Relaxed structures from a DFT study of interstitial Ti in TiSi2 (Cmcm)

They can include metastable forms and reference structures, such as a clean host or a free molecule. Learned potentials proposed many of the starting structures, and made any amorphous part.

A periodic cell (Si72Ti37), relaxed in r2SCAN:
109
Lattice="10.5808 0 0 0 0 10.6955 0 -13.514 0" pbc="T T T"
Si 1.788 -12.724 0.907
Si 5.299 -12.724 0.907
Si 0.022 -10.109 0.915
Si 3.544 -10.13 0.91
Si 7.065 -10.109 0.915
Ti 1.78 -8.145 0.91
Ti 5.307 -8.145 0.91
Ti 8.834 -8.138 0.911
Si 0.021 -5.971 0.916
Si 3.544 -5.997 0.926
Si 7.066 -5.97 0.916
Ti 0.031 -1.409 0.916
Ti 3.543 -1.399 0.919
Ti 7.056 -1.409 0.916
Si 8.834 -12.529 0.983
Si 1.831 -3.403 0.961
Si 5.256 -3.403 0.961
Si 8.834 -3.53 1.198
Ti 0.033 -12.09 2.71
Ti 3.543 -12.112 2.69
Ti 7.054 -12.09 2.71
Si 1.787 -10.12 2.689
Si 5.3 -10.12 2.689
Si 8.834 -10.104 2.7
Si 0.025 -7.562 2.69
Si 3.544 -7.572 2.695
Si 7.062 -7.562 2.69
Ti 1.8 -5.384 2.708
Ti 5.287 -5.384 2.708
Si 0.062 -3.392 2.738
Si 3.544 -3.379 2.72
Si 7.025 -3.392 2.738
Si 1.773 -0.785 2.684
Si 5.314 -0.785 2.684
Si 8.834 -0.754 2.67
Ti 8.834 -5.428 2.758
Si 1.792 -12.728 4.472
Si 5.295 -12.728 4.472
Si 8.834 -12.718 4.472
Si 0.025 -10.126 4.472
Si 3.544 -10.141 4.472
Si 7.062 -10.126 4.472
Ti 1.786 -8.155 4.472
Ti 5.301 -8.155 4.472
Ti 8.834 -8.144 4.472
Si 0.046 -5.994 4.472
Si 3.544 -5.991 4.472
Si 7.041 -5.994 4.472
Si 1.803 -3.382 4.472
Si 5.284 -3.382 4.472
Si 8.834 -3.385 4.472
Ti 0.02 -1.388 4.472
Ti 3.543 -1.394 4.472
Ti 7.067 -1.388 4.472
Ti 0.033 -12.09 6.234
Ti 7.054 -12.09 6.235
Si 8.834 -10.104 6.245
Si 3.544 -7.573 6.249
Ti 1.8 -5.384 6.236
Ti 5.287 -5.384 6.237
Ti 8.834 -5.428 6.186
Si 0.062 -3.392 6.207
Si 3.544 -3.379 6.224
Si 7.025 -3.392 6.207
Ti 3.544 -12.111 6.254
Si 1.787 -10.12 6.255
Si 5.3 -10.12 6.255
Si 0.025 -7.562 6.254
Si 7.062 -7.562 6.254
Si 1.773 -0.785 6.26
Si 5.314 -0.785 6.26
Si 8.834 -0.754 6.274
Si 8.834 -3.53 7.746
Si 1.788 -12.725 8.037
Si 5.299 -12.725 8.037
Si 8.834 -12.529 7.961
Si 0.022 -10.109 8.029
Si 3.544 -10.13 8.034
Si 7.065 -10.109 8.029
Ti 1.78 -8.145 8.034
Ti 5.307 -8.145 8.034
Ti 8.834 -8.137 8.033
Si 0.021 -5.97 8.028
Si 3.543 -5.997 8.019
Si 7.066 -5.971 8.028
Si 1.831 -3.403 7.983
Si 5.256 -3.403 7.983
Ti 0.031 -1.408 8.028
Ti 3.543 -1.398 8.025
Ti 7.056 -1.409 8.028
Ti 3.543 -12.101 9.82
Ti 0.049 -12.044 9.82
Ti 7.038 -12.044 9.82
Si 1.787 -10.105 9.82
Si 5.3 -10.105 9.82
Si 8.834 -10.079 9.82
Si 3.544 -7.566 9.82
Si 0.017 -7.543 9.82
Si 7.07 -7.543 9.82
Ti 1.837 -5.425 9.82
Ti 5.25 -5.425 9.82
Ti 8.834 -5.318 9.82
Si 0.335 -3.49 9.82
Si 6.752 -3.491 9.82
Si 3.543 -3.387 9.82
Ti 8.834 -2.611 9.82
Si 1.784 -0.784 9.82
Si 5.303 -0.785 9.82
Si 8.834 -0.34 9.82

A periodic cell (Si72Ti37), relaxed in r2SCAN:
109
Lattice="10.5808 0 0 0 0 10.6955 0 -13.514 0" pbc="T T T"
Si 1.77 -3.532 0.595
Si 1.77 -12.531 0.811
Si 5.348 -3.405 0.832
Si 8.773 -3.404 0.833
Si 5.304 -12.727 0.887
Si 8.816 -12.726 0.886
Si 0.001 -10.111 0.878
Si 3.538 -10.111 0.879
Si 7.06 -10.132 0.883
Ti 1.77 -8.14 0.882
Ti 5.297 -8.147 0.884
Ti 8.823 -8.147 0.884
Si 0.003 -5.972 0.877
Si 3.537 -5.972 0.877
Si 7.06 -5.999 0.868
Ti 3.548 -1.411 0.877
Ti 7.06 -1.4 0.874
Ti 10.572 -1.41 0.877
Ti 7.06 -12.103 2.669
Ti 3.565 -12.046 2.67
Ti 10.555 -12.046 2.669
Si 1.77 -10.081 2.669
Si 5.303 -10.107 2.669
Si 8.817 -10.107 2.669
Si 7.06 -7.568 2.669
Si 0.006 -7.545 2.669
Si 3.534 -7.545 2.669
Ti 5.353 -5.428 2.669
Ti 8.767 -5.427 2.669
Ti 1.77 -5.321 2.669
Si 3.852 -3.492 2.669
Si 10.268 -3.492 2.669
Si 7.06 -3.389 2.669
Ti 1.77 -2.614 2.669
Si 5.301 -0.787 2.669
Si 8.819 -0.786 2.669
Si 1.769 -0.342 2.669
Si 5.304 -12.727 4.452
Si 8.816 -12.726 4.452
Si 1.769 -12.531 4.528
Si 0.001 -10.111 4.46
Si 3.538 -10.11 4.46
Si 7.06 -10.132 4.455
Ti 1.77 -8.14 4.456
Ti 5.297 -8.147 4.455
Ti 8.823 -8.147 4.455
Si 0.002 -5.973 4.461
Si 3.537 -5.973 4.461
Si 7.06 -5.999 4.47
Si 5.348 -3.405 4.506
Si 8.773 -3.405 4.506
Ti 3.548 -1.411 4.461
Ti 7.06 -1.4 4.464
Ti 10.572 -1.41 4.461
Si 1.77 -3.531 4.744
Ti 7.06 -12.114 6.235
Si 1.77 -10.106 6.245
Si 5.304 -10.122 6.234
Si 8.816 -10.122 6.234
Si 3.542 -7.564 6.235
Si 7.06 -7.574 6.24
Si 10.579 -7.564 6.235
Si 1.77 -0.756 6.215
Si 5.289 -0.788 6.229
Si 8.831 -0.787 6.229
Ti 3.549 -12.092 6.254
Ti 10.571 -12.092 6.255
Ti 1.77 -5.43 6.303
Ti 5.317 -5.386 6.253
Ti 8.803 -5.386 6.253
Si 3.578 -3.394 6.282
Si 7.06 -3.381 6.265
Si 10.542 -3.393 6.282
Si 1.77 -12.72 8.017
Si 5.309 -12.73 8.017
Si 8.811 -12.73 8.017
Si 3.541 -10.128 8.017
Si 7.06 -10.144 8.017
Si 10.579 -10.128 8.017
Ti 5.303 -8.157 8.017
Ti 8.818 -8.157 8.017
Ti 1.77 -8.146 8.017
Si 3.562 -5.995 8.017
Si 7.06 -5.993 8.017
Si 10.558 -5.995 8.017
Si 1.77 -3.387 8.017
Si 5.32 -3.384 8.017
Si 8.8 -3.384 8.017
Ti 0.003 -1.39 8.017
Ti 3.537 -1.39 8.017
Ti 7.06 -1.396 8.017
Ti 1.77 -5.429 9.731
Ti 3.549 -12.092 9.779
Ti 7.06 -12.114 9.799
Ti 10.571 -12.092 9.779
Si 1.77 -10.106 9.789
Si 5.304 -10.122 9.8
Si 8.816 -10.122 9.8
Si 3.542 -7.564 9.799
Si 7.06 -7.574 9.794
Si 10.578 -7.564 9.799
Ti 5.317 -5.386 9.781
Ti 8.804 -5.386 9.781
Si 3.578 -3.394 9.751
Si 7.06 -3.381 9.769
Si 10.542 -3.393 9.751
Si 1.77 -0.755 9.819
Si 5.29 -0.787 9.805
Si 8.83 -0.787 9.805

A periodic cell (Si72Ti37), relaxed in r2SCAN:
109
Lattice="10.5808 0 0 0 0 10.6955 0 -13.514 0" pbc="T T T"
Si 8.808 -13.189 0.902
Si 1.759 -12.744 0.902
Si 5.277 -12.744 0.903
Ti 8.808 -10.917 0.903
Si 3.518 -10.141 0.902
Si 0.31 -10.038 0.902
Si 6.726 -10.039 0.902
Ti 8.808 -8.211 0.903
Ti 1.811 -8.103 0.903
Ti 5.225 -8.103 0.903
Si 3.518 -5.963 0.903
Si 7.044 -5.985 0.903
Si 10.573 -5.985 0.903
Si 1.761 -3.424 0.903
Si 5.275 -3.424 0.903
Si 8.808 -3.45 0.903
Ti 0.024 -1.485 0.902
Ti 7.013 -1.485 0.902
Ti 3.518 -1.428 0.903
Ti 0.006 -12.119 2.695
Ti 3.518 -12.13 2.697
Ti 7.03 -12.119 2.695
Si 1.806 -10.125 2.74
Si 5.23 -10.125 2.74
Si 7.04 -7.558 2.695
Si 10.576 -7.558 2.695
Si 3.518 -7.531 2.704
Ti 1.755 -5.384 2.688
Ti 5.281 -5.383 2.689
Ti 8.808 -5.391 2.689
Si 3.518 -3.399 2.689
Si 7.04 -3.419 2.693
Si 10.577 -3.42 2.693
Si 1.762 -0.804 2.685
Si 5.274 -0.804 2.685
Si 8.808 -0.999 2.761
Si 8.808 -9.999 2.977
Si 8.809 -12.774 4.448
Si 1.748 -12.743 4.462
Si 5.288 -12.743 4.462
Si 0.036 -10.136 4.516
Si 3.518 -10.149 4.498
Si 7 -10.137 4.516
Ti 1.774 -8.144 4.487
Ti 5.261 -8.144 4.487
Ti 8.808 -8.101 4.536
Si -0.001 -5.966 4.469
Si 3.518 -5.956 4.474
Si 7.036 -5.966 4.469
Si 1.762 -3.409 4.468
Si 5.274 -3.409 4.468
Si 8.808 -3.425 4.478
Ti 0.007 -1.439 4.488
Ti 3.518 -1.417 4.468
Ti 7.029 -1.439 4.488
Si 8.808 -0.81 6.249
Ti 3.518 -12.135 6.25
Ti 7.041 -12.141 6.25
Ti 10.576 -12.141 6.25
Si 1.778 -10.146 6.25
Si 5.258 -10.146 6.25
Si 8.808 -10.144 6.251
Si 0.02 -7.535 6.251
Si 3.518 -7.538 6.251
Si 7.016 -7.535 6.251
Ti 1.76 -5.373 6.251
Ti 5.275 -5.373 6.251
Ti 8.808 -5.385 6.251
Si -0.001 -3.402 6.25
Si 3.518 -3.387 6.25
Si 7.037 -3.402 6.25
Si 1.767 -0.801 6.25
Si 5.269 -0.801 6.25
Si 1.747 -12.743 8.039
Si 5.289 -12.743 8.038
Si 0.036 -10.137 7.985
Si 3.518 -10.149 8.002
Si 7 -10.137 7.985
Ti 1.774 -8.145 8.015
Ti 5.261 -8.145 8.015
Ti 8.808 -8.101 7.965
Si -0.001 -5.966 8.033
Si 3.518 -5.956 8.028
Si 7.036 -5.966 8.033
Si 1.762 -3.408 8.033
Si 5.274 -3.408 8.033
Si 8.808 -3.425 8.023
Ti 0.007 -1.438 8.012
Ti 3.518 -1.417 8.032
Ti 7.029 -1.438 8.012
Si 8.809 -12.776 8.052
Si 8.808 -9.999 9.525
Si 8.809 -1.001 9.74
Ti 0.006 -12.12 9.806
Ti 3.518 -12.13 9.803
Ti 7.03 -12.12 9.806
Si 1.806 -10.126 9.761
Si 5.23 -10.126 9.761
Si 7.041 -7.558 9.806
Si 10.576 -7.558 9.807
Si 3.518 -7.531 9.797
Ti 1.755 -5.384 9.813
Ti 5.281 -5.383 9.813
Ti 8.808 -5.39 9.812
Si 3.518 -3.398 9.812
Si 7.04 -3.42 9.808
Si 10.577 -3.42 9.808
Si 1.762 -0.804 9.815
Si 5.274 -0.803 9.815

A periodic cell (Si72Ti37), relaxed in r2SCAN:
109
Lattice="10.5808 0 0 0 0 10.6955 0 -13.514 0" pbc="T T T"
Si 7.119 -10.321 0.676
Si 1.825 -12.786 0.828
Si 5.265 -12.777 0.837
Si 0.074 -10.155 0.82
Si 3.521 -10.168 0.825
Si 7.071 -5.781 0.786
Si 8.841 -12.687 0.913
Ti 1.81 -8.175 0.864
Ti 5.346 -8.199 0.909
Ti 8.779 -8.189 0.873
Si 0.025 -6.047 0.897
Si 3.548 -5.983 0.866
Si 1.784 -3.411 0.872
Si 5.304 -3.375 0.866
Si 8.847 -3.376 0.868
Ti 0.022 -1.407 0.864
Ti 3.544 -1.431 0.868
Ti 7.083 -1.391 0.871
Ti 0.198 -12.275 2.656
Ti 3.509 -12.183 2.656
Ti 6.922 -12.191 2.656
Ti 8.996 -10.554 2.656
Si 5.049 -10.253 2.656
Si 1.762 -10.147 2.656
Si 7.096 -9.243 2.656
Si 10.571 -7.711 2.656
Si 3.551 -7.543 2.656
Si 7.065 -7.072 2.656
Ti 1.787 -5.386 2.656
Ti 5.285 -5.311 2.656
Ti 8.866 -5.321 2.656
Si 0.034 -3.378 2.656
Si 3.535 -3.384 2.656
Si 7.076 -3.338 2.656
Si 1.797 -0.821 2.656
Si 5.294 -0.804 2.656
Si 8.848 -0.829 2.656
Si 8.841 -12.687 4.4
Ti 1.809 -8.175 4.449
Ti 5.345 -8.199 4.404
Ti 8.779 -8.19 4.439
Si 0.025 -6.047 4.415
Si 3.548 -5.983 4.447
Si 1.784 -3.411 4.441
Si 5.304 -3.375 4.447
Si 8.847 -3.376 4.444
Ti 0.022 -1.407 4.449
Ti 3.544 -1.431 4.445
Ti 7.083 -1.391 4.442
Si 1.825 -12.786 4.485
Si 5.266 -12.777 4.476
Si 0.074 -10.156 4.493
Si 3.521 -10.168 4.488
Si 7.071 -5.782 4.527
Si 7.12 -10.321 4.636
Ti 0.047 -12.155 6.246
Ti 3.545 -12.148 6.248
Si 1.783 -10.164 6.242
Si 5.29 -10.165 6.243
Si 0.015 -7.591 6.218
Si 3.565 -7.571 6.217
Si 7.067 -7.522 6.209
Ti 1.778 -5.393 6.216
Ti 5.295 -5.363 6.24
Ti 8.863 -5.381 6.231
Si 0.026 -3.393 6.218
Si 3.539 -3.403 6.225
Si 7.079 -3.374 6.229
Si 1.79 -0.851 6.235
Si 5.304 -0.847 6.231
Si 8.848 -0.785 6.21
Ti 7.051 -12.193 6.276
Si 8.871 -10.172 6.266
Si 1.787 -12.775 8.004
Si 5.291 -12.781 8.004
Si 8.856 -12.752 8.004
Si 0.05 -10.167 8.004
Si 3.547 -10.154 8.004
Si 7.074 -10.168 8.004
Ti 1.793 -8.171 8.004
Ti 5.317 -8.163 8.004
Ti 8.832 -8.177 8.004
Si 0.032 -6.008 8.004
Si 3.532 -6 8.004
Si 7.078 -5.972 8.004
Si 1.779 -3.419 8.004
Si 5.307 -3.395 8.004
Si 8.847 -3.397 8.004
Ti 0.015 -1.425 8.004
Ti 3.544 -1.434 8.004
Ti 7.088 -1.415 8.004
Ti 7.051 -12.193 9.732
Si 8.871 -10.172 9.742
Ti 0.047 -12.155 9.763
Ti 3.545 -12.148 9.76
Si 1.783 -10.164 9.767
Si 5.29 -10.164 9.765
Si 0.015 -7.59 9.791
Si 3.565 -7.571 9.792
Si 7.066 -7.522 9.8
Ti 1.778 -5.393 9.793
Ti 5.295 -5.363 9.768
Ti 8.863 -5.381 9.777
Si 0.026 -3.393 9.79
Si 3.539 -3.403 9.784
Si 7.079 -3.374 9.779
Si 1.79 -0.851 9.774
Si 5.304 -0.847 9.777
Si 8.848 -0.785 9.799
